Relaxed structures: Im-3m W(110) on Fd-3m Ca2Nb2O7(110)

12 cells of W(110) on 1 of Ca2Nb2O7(110), with [1-12] along [1-10]; the film is strained by −4.8% and −4.8% in the plane and +3.9% along its normal. The learned potential PET-MAD placed the film on the substrate, for up to three pairs of terminations. DFT then relaxed up to 6 Å on each side of the interface, with the rest of the substrate held and the rest of the film rigid, and the same atoms of each slab alone.

The strained slab of Im-3m W(110) alone (W72), relaxed in r2SCAN+rVV10:
72
Lattice="7.3645 0 0 0 10.415 0 0 0 25.6" pbc="T T F"
W 1.491 0.009 7.044
W 6.4 0.877 7.044
W 3.946 1.745 7.044
W 1.491 2.613 7.044
W 6.4 3.481 7.044
W 3.946 4.349 7.044
W 1.491 5.217 7.044
W 6.4 6.085 7.044
W 3.946 6.953 7.044
W 1.491 7.821 7.044
W 6.4 8.688 7.044
W 3.946 9.556 7.044
W 5.172 0.009 9.32
W 2.717 0.877 9.32
W 0.263 1.745 9.32
W 5.172 2.613 9.32
W 2.717 3.481 9.32
W 0.263 4.349 9.32
W 5.172 5.217 9.32
W 2.717 6.085 9.32
W 0.263 6.952 9.32
W 5.172 7.82 9.32
W 2.717 8.688 9.32
W 0.263 9.556 9.32
W 1.49 0.009 11.648
W 6.399 0.877 11.648
W 3.945 1.745 11.648
W 1.49 2.613 11.648
W 6.399 3.481 11.648
W 3.945 4.349 11.648
W 1.49 5.217 11.648
W 6.399 6.085 11.648
W 3.945 6.952 11.648
W 1.49 7.82 11.648
W 6.399 8.688 11.648
W 3.945 9.556 11.648
W 5.172 0.009 13.957
W 2.717 0.877 13.957
W 0.262 1.745 13.957
W 5.172 2.613 13.957
W 2.717 3.481 13.957
W 0.262 4.349 13.957
W 5.172 5.217 13.957
W 2.717 6.085 13.957
W 0.262 6.953 13.957
W 5.172 7.821 13.957
W 2.717 8.688 13.957
W 0.262 9.556 13.957
W 1.494 0.011 16.266
W 6.403 0.879 16.266
W 3.949 1.747 16.266
W 1.494 2.615 16.266
W 6.403 3.483 16.266
W 3.949 4.351 16.266
W 1.494 5.219 16.266
W 6.403 6.086 16.266
W 3.949 6.954 16.266
W 1.494 7.822 16.266
W 6.403 8.69 16.266
W 3.949 9.558 16.266
W 5.177 0.01 18.518
W 2.722 0.878 18.518
W 0.267 1.746 18.518
W 5.177 2.614 18.518
W 2.722 3.482 18.518
W 0.267 4.35 18.518
W 5.177 5.218 18.518
W 2.722 6.086 18.518
W 0.267 6.954 18.518
W 5.177 7.822 18.518
W 2.722 8.689 18.518
W 0.267 9.557 18.518
